Relaxed surfaces of Zr3SnC (Cmcm)

Miller indices refer to the conventional cell with roughly a = 3.5 Å, b = 12.0 Å, c = 9.2 Å. A slab's termination, or an adsorbate's site, needn't be the most stable one. Unless it was free, the lattice is the bulk crystal's, which may come from another functional.

A (130) slab (6 C, 6 Sn and 18 Zr atoms), relaxed in RPBE:
30
Lattice="8.0024 0 0 0 9.247 0 0 0 21.5301" pbc="T T F"
Sn 2.453 6.935 7.303
Zr 7.982 5.015 7.848
Zr 7.982 8.855 7.848
Zr 5.404 6.935 8.074
Sn 1.289 2.312 8.164
C 5.872 0.013 8.278
C 5.872 4.611 8.278
Zr 3.652 0.395 8.543
Zr 3.652 4.229 8.543
Zr 6.291 2.312 8.741
Sn 0.07 6.935 10.01
Zr 3.103 6.935 10.41
Zr 5.779 5.086 10.661
Zr 5.779 8.785 10.661
C 3.501 0 10.765
C 3.501 4.623 10.765
Zr 1.224 0.462 10.869
Zr 1.224 4.161 10.869
Zr 3.9 2.312 11.12
Sn 6.932 2.312 11.52
Zr 0.712 6.935 12.789
Zr 3.35 5.018 12.987
Zr 3.35 8.852 12.987
C 1.131 4.636 13.252
C 1.131 9.234 13.252
Sn 5.713 6.935 13.366
Zr 1.598 2.312 13.456
Zr 7.023 0.392 13.682
Zr 7.023 4.232 13.682
Sn 4.55 2.312 14.227

A (130) slab with O added as an adsorbate (6 C, 1 O, 6 Sn and 18 Zr atoms), relaxed in RPBE with the first 16 atoms held:
31
Lattice="8.0024 0 0 0 9.247 0 0 0 21.5301" pbc="T T F"
Sn 2.453 6.935 6.053
Zr 7.982 5.015 6.598
Zr 7.982 8.855 6.598
Zr 5.404 6.935 6.824
Sn 1.289 2.312 6.914
C 5.872 0.013 7.028
C 5.872 4.611 7.028
Zr 3.652 0.395 7.293
Zr 3.652 4.229 7.293
Zr 6.291 2.312 7.491
Sn 0.07 6.935 8.76
Zr 3.103 6.935 9.16
Zr 5.779 5.086 9.411
Zr 5.779 8.785 9.411
C 3.501 0 9.515
C 3.501 4.623 9.515
Zr 1.226 0.462 9.651
Zr 1.226 4.162 9.651
Zr 3.869 2.312 9.804
Sn 6.896 2.312 10.273
Zr 0.731 6.936 11.553
Zr 3.414 5.051 11.725
Zr 3.414 8.82 11.725
C 1.198 4.656 11.965
C 1.197 9.216 11.965
Sn 5.791 6.936 12.221
Zr 1.662 2.312 12.294
Zr 7.178 0.53 12.585
Zr 7.179 4.095 12.585
Sn 4.543 2.313 12.849
O 7.908 2.313 13.467

A (130) slab with O added as an adsorbate (6 C, 1 O, 6 Sn and 18 Zr atoms), relaxed in RPBE with the first 16 atoms held:
31
Lattice="8.0024 0 0 0 9.247 0 0 0 21.5301" pbc="T T F"
Sn 2.453 6.935 6.053
Zr 7.982 5.015 6.598
Zr 7.982 8.855 6.598
Zr 5.404 6.935 6.824
Sn 1.289 2.312 6.914
C 5.872 0.013 7.028
C 5.872 4.611 7.028
Zr 3.652 0.395 7.293
Zr 3.652 4.229 7.293
Zr 6.291 2.312 7.491
Sn 0.07 6.935 8.76
Zr 3.103 6.935 9.16
Zr 5.779 5.086 9.411
Zr 5.779 8.785 9.411
C 3.501 0 9.515
C 3.501 4.623 9.515
Zr 1.205 0.501 9.577
Zr 1.205 4.123 9.577
Zr 3.914 2.312 9.842
Sn 6.922 2.312 10.257
Zr 0.742 6.935 11.518
O 2.839 6.935 11.56
Zr 3.331 4.936 11.729
Zr 3.331 8.934 11.729
C 1.095 0.052 11.963
C 1.095 4.571 11.963
Sn 5.833 6.935 12.111
Zr 1.556 2.312 12.203
Zr 6.968 0.401 12.422
Zr 6.968 4.223 12.422
Sn 4.545 2.312 12.992
